Relaxed structures from a DFT study of O2 adsorbed on Pt(111)

They can include metastable forms and reference structures, such as a clean host or a free molecule. Learned potentials proposed many of the starting structures, and made any amorphous part.

A slab (O2Pt76), relaxed in rev-vdW-DF2 with the first 38 atoms held:
78
Lattice="12.1874 0 0 -6.0937 10.5546 0 0 0 22.5" pbc="T T F"
Pt 0 0 6
Pt 4.811 0.555 6
Pt 9.622 1.111 6
Pt 2.245 1.667 6
Pt 7.056 2.222 6
Pt -0.321 2.777 6
Pt 4.49 3.333 6
Pt 9.301 3.889 6
Pt 1.924 4.444 6
Pt 6.735 5 6
Pt -0.641 5.555 6
Pt 4.169 6.111 6
Pt -3.207 6.666 6
Pt 1.604 7.222 6
Pt 6.414 7.777 6
Pt -0.962 8.333 6
Pt 3.849 8.888 6
Pt -3.528 9.444 6
Pt 1.283 9.999 6
Pt 3.207 0.37 8.283
Pt 8.018 0.926 8.283
Pt 0.641 1.481 8.283
Pt 5.452 2.037 8.283
Pt 10.263 2.592 8.283
Pt 2.886 3.148 8.283
Pt 7.697 3.703 8.283
Pt 0.321 4.259 8.283
Pt 5.132 4.814 8.283
Pt -2.245 5.37 8.283
Pt 2.566 5.925 8.283
Pt 7.377 6.481 8.283
Pt 0 7.036 8.283
Pt 4.811 7.592 8.283
Pt -2.566 8.147 8.283
Pt 2.245 8.703 8.283
Pt -5.132 9.258 8.283
Pt -0.321 9.814 8.283
Pt 4.49 10.369 8.283
Pt 1.609 0.188 10.533
Pt 6.424 0.749 10.531
Pt 11.231 1.299 10.536
Pt 3.847 1.864 10.536
Pt 1.284 2.974 10.532
Pt 6.098 3.523 10.536
Pt 3.523 4.643 10.535
Pt 5.782 6.301 10.534
Pt -1.596 6.86 10.535
Pt 3.215 7.407 10.529
Pt 0.657 8.524 10.533
Pt 5.475 9.074 10.535
Pt -1.922 9.642 10.531
Pt 2.897 10.191 10.528
Pt 8.679 2.439 10.595
Pt -1.287 4.088 10.571
Pt 8.357 5.188 10.568
Pt 0.932 5.745 10.599
Pt -4.138 7.939 10.598
Pt 0.024 0.019 12.84
Pt 4.813 0.6 12.832
Pt 9.651 1.054 12.838
Pt 2.257 1.702 12.837
Pt 7.01 2.209 12.839
Pt -0.291 2.791 12.803
Pt 4.486 3.367 12.832
Pt 1.961 4.464 12.845
Pt 6.731 5.026 12.803
Pt 4.189 6.139 12.837
Pt 1.672 7.278 12.847
Pt 6.419 7.81 12.847
Pt -0.92 8.424 12.797
Pt 3.884 8.897 12.829
Pt -3.516 9.533 12.849
Pt 1.306 10.025 12.833
Pt 9.245 3.739 12.887
Pt -0.543 5.648 12.871
Pt -3.201 6.795 12.868
O -2.042 5.834 14.406
O -2.58 4.576 14.679

A slab (O2Pt76, net moment 0.9 μB), relaxed in rev-vdW-DF2 with the first 38 atoms held:
78
Lattice="12.1874 0 0 -6.0937 10.5546 0 0 0 22.5" pbc="T T F"
Pt 0 0 6
Pt 4.811 0.555 6
Pt 9.622 1.111 6
Pt 2.245 1.667 6
Pt 7.056 2.222 6
Pt -0.321 2.777 6
Pt 4.49 3.333 6
Pt 9.301 3.889 6
Pt 1.924 4.444 6
Pt 6.735 5 6
Pt -0.641 5.555 6
Pt 4.169 6.111 6
Pt -3.207 6.666 6
Pt 1.604 7.222 6
Pt 6.414 7.777 6
Pt -0.962 8.333 6
Pt 3.849 8.888 6
Pt -3.528 9.444 6
Pt 1.283 9.999 6
Pt 3.207 0.37 8.283
Pt 8.018 0.926 8.283
Pt 0.641 1.481 8.283
Pt 5.452 2.037 8.283
Pt 10.263 2.592 8.283
Pt 2.886 3.148 8.283
Pt 7.697 3.703 8.283
Pt 0.321 4.259 8.283
Pt 5.132 4.814 8.283
Pt -2.245 5.37 8.283
Pt 2.566 5.925 8.283
Pt 7.377 6.481 8.283
Pt 0 7.036 8.283
Pt 4.811 7.592 8.283
Pt -2.566 8.147 8.283
Pt 2.245 8.703 8.283
Pt -5.132 9.258 8.283
Pt -0.321 9.814 8.283
Pt 4.49 10.369 8.283
Pt 1.604 0.185 10.534
Pt 6.409 0.743 10.535
Pt 11.225 1.296 10.539
Pt 3.859 1.859 10.539
Pt 8.657 2.395 10.527
Pt 1.29 2.963 10.539
Pt -1.269 4.072 10.527
Pt 3.531 4.63 10.542
Pt 8.347 5.178 10.539
Pt 0.96 5.744 10.533
Pt 3.207 7.407 10.536
Pt 0.629 8.51 10.535
Pt 5.447 9.078 10.518
Pt -1.925 9.631 10.543
Pt 2.879 10.18 10.536
Pt 6.113 3.552 10.603
Pt 5.784 6.286 10.569
Pt -1.638 6.846 10.607
Pt -4.16 7.952 10.568
Pt 0.005 0.025 12.836
Pt 4.814 0.567 12.839
Pt 9.627 1.099 12.835
Pt 2.249 1.685 12.833
Pt 7.063 2.199 12.832
Pt -0.299 2.775 12.835
Pt 4.476 3.333 12.843
Pt 9.353 3.831 12.777
Pt 1.934 4.456 12.836
Pt -0.611 5.546 12.835
Pt 4.147 6.132 12.829
Pt 1.596 7.234 12.835
Pt 6.362 7.857 12.793
Pt -0.946 8.358 12.846
Pt 3.834 8.906 12.834
Pt -3.526 9.482 12.828
Pt 1.286 9.999 12.833
Pt 6.743 5.001 12.92
Pt -3.204 6.671 12.916
O 7.309 5.453 14.812
O 8.386 6.267 14.811
